Relaxed structures: BiOCl on MgPSe3

In the stack, the two sheets are strained by up to about 3% to share a cell.

The stack (Bi30Cl30Mg12O30P12Se36), relaxed in r2SCAN+rVV10:
150
Lattice="11.3108 0 0 0 19.209 0 0 0 26.2396" pbc="T T F"
Se 9.389 1.027 7.011
Se 1.859 1.095 7.003
Se 5.715 1.071 7.014
Se 3.734 4.23 7.003
Se 0.058 4.273 7.006
Se 7.517 4.296 7.007
Se 9.388 7.432 7.011
Se 1.858 7.5 7.006
Se 5.713 7.472 7.016
Se 3.734 10.637 7.022
Se 0.061 10.682 7.02
Se 7.514 10.698 7.015
Se 9.387 13.829 7.01
Se 1.862 13.901 7.015
Se 5.712 13.87 7.017
Se 3.736 17.036 7.009
Se 0.056 17.078 7.009
Se 7.514 17.099 7.005
P 7.54 -0.001 7.608
P 1.883 3.203 7.603
P 7.54 6.403 7.611
P 1.884 9.606 7.618
P 7.539 12.805 7.62
P 1.883 16.013 7.61
Mg 3.767 0.002 8.671
Mg 9.422 3.206 8.687
Mg 0.006 6.395 8.743
Mg 3.761 6.387 8.675
Mg 9.422 9.607 8.674
Mg 3.762 12.808 8.697
Mg 5.657 16.005 8.74
Mg 9.416 15.993 8.674
Mg 5.664 3.218 8.753
Mg 5.659 9.603 8.761
Mg 0.008 12.822 8.763
Mg 0.002 19.206 8.757
P 7.541 0 9.821
P 1.88 3.199 9.813
P 7.542 6.399 9.827
P 1.881 9.6 9.832
P 7.541 12.808 9.839
P 1.883 16.017 9.825
Se 3.705 2.129 10.401
Se 7.561 2.114 10.401
Se 0.026 2.173 10.396
Se 1.909 5.301 10.432
Se 9.373 5.333 10.424
Se 5.692 5.374 10.435
Se 3.704 8.519 10.417
Se 7.563 8.505 10.434
Se 0.029 8.564 10.411
Se 1.91 11.708 10.449
Se 9.369 11.739 10.438
Se 5.692 11.779 10.446
Se 3.705 14.945 10.429
Se 7.559 14.924 10.423
Se 0.033 14.989 10.427
Se 1.914 18.125 10.424
Se 9.37 18.144 10.423
Se 5.693 18.186 10.433
Cl 0.318 2.086 13.919
Cl 4.091 2.086 13.917
Cl 7.858 2.088 13.92
Cl 0.306 5.936 13.882
Cl 4.077 5.934 13.883
Cl 7.846 5.938 13.883
Cl 0.316 9.786 13.894
Cl 4.085 9.786 13.892
Cl 7.855 9.785 13.891
Cl 0.314 13.604 13.89
Cl 4.085 13.605 13.89
Cl 7.854 13.601 13.892
Cl 0.306 17.453 13.881
Cl 4.079 17.453 13.879
Cl 7.846 17.453 13.883
Bi 2.195 0.169 15.293
Bi 5.964 0.169 15.293
Bi 9.735 0.169 15.293
Bi 2.195 4.017 15.294
Bi 5.965 4.015 15.294
Bi 9.735 4.015 15.294
Bi 2.196 7.856 15.291
Bi 5.966 7.856 15.29
Bi 9.736 7.856 15.291
Bi 2.194 11.697 15.288
Bi 5.964 11.697 15.287
Bi 9.734 11.697 15.288
Bi 2.196 15.538 15.291
Bi 5.965 15.539 15.291
Bi 9.736 15.539 15.291
O 0.311 0.169 16.589
O 4.081 0.169 16.59
O 7.852 0.169 16.59
O 2.197 2.092 16.568
O 5.967 2.092 16.568
O 9.737 2.092 16.568
O 0.311 4.014 16.59
O 4.081 4.014 16.589
O 7.852 4.015 16.589
O 2.195 5.935 16.565
O 5.966 5.935 16.565
O 9.736 5.935 16.565
O 0.311 7.854 16.587
O 4.081 7.854 16.587
O 7.851 7.854 16.586
O 2.196 9.775 16.566
O 5.966 9.774 16.565
O 9.737 9.774 16.566
O 0.312 11.696 16.59
O 4.081 11.696 16.59
O 7.852 11.696 16.59
O 2.196 13.619 16.566
O 5.966 13.618 16.566
O 9.737 13.618 16.566
O 0.311 15.538 16.586
O 4.081 15.538 16.587
O 7.852 15.538 16.587
O 2.195 17.458 16.565
O 5.965 17.457 16.566
O 9.736 17.457 16.565
Bi 0.31 2.092 17.862
Bi 4.08 2.092 17.862
Bi 7.851 2.092 17.861
Bi 0.31 5.935 17.863
Bi 4.081 5.936 17.862
Bi 7.85 5.935 17.862
Bi 0.31 9.777 17.86
Bi 4.08 9.777 17.86
Bi 7.85 9.777 17.86
Bi 0.31 13.616 17.861
Bi 4.081 13.616 17.861
Bi 7.851 13.616 17.86
Bi 0.31 17.458 17.863
Bi 4.08 17.458 17.863
Bi 7.85 17.458 17.862
Cl 2.196 0.165 19.268
Cl 5.967 0.165 19.268
Cl 9.737 0.165 19.268
Cl 2.196 4.008 19.267
Cl 5.967 4.008 19.268
Cl 9.737 4.008 19.267
Cl 2.196 7.848 19.267
Cl 5.966 7.848 19.267
Cl 9.737 7.848 19.267
Cl 2.196 11.691 19.268
Cl 5.967 11.691 19.268
Cl 9.737 11.691 19.268
Cl 2.196 15.534 19.268
Cl 5.967 15.534 19.268
Cl 9.737 15.534 19.268
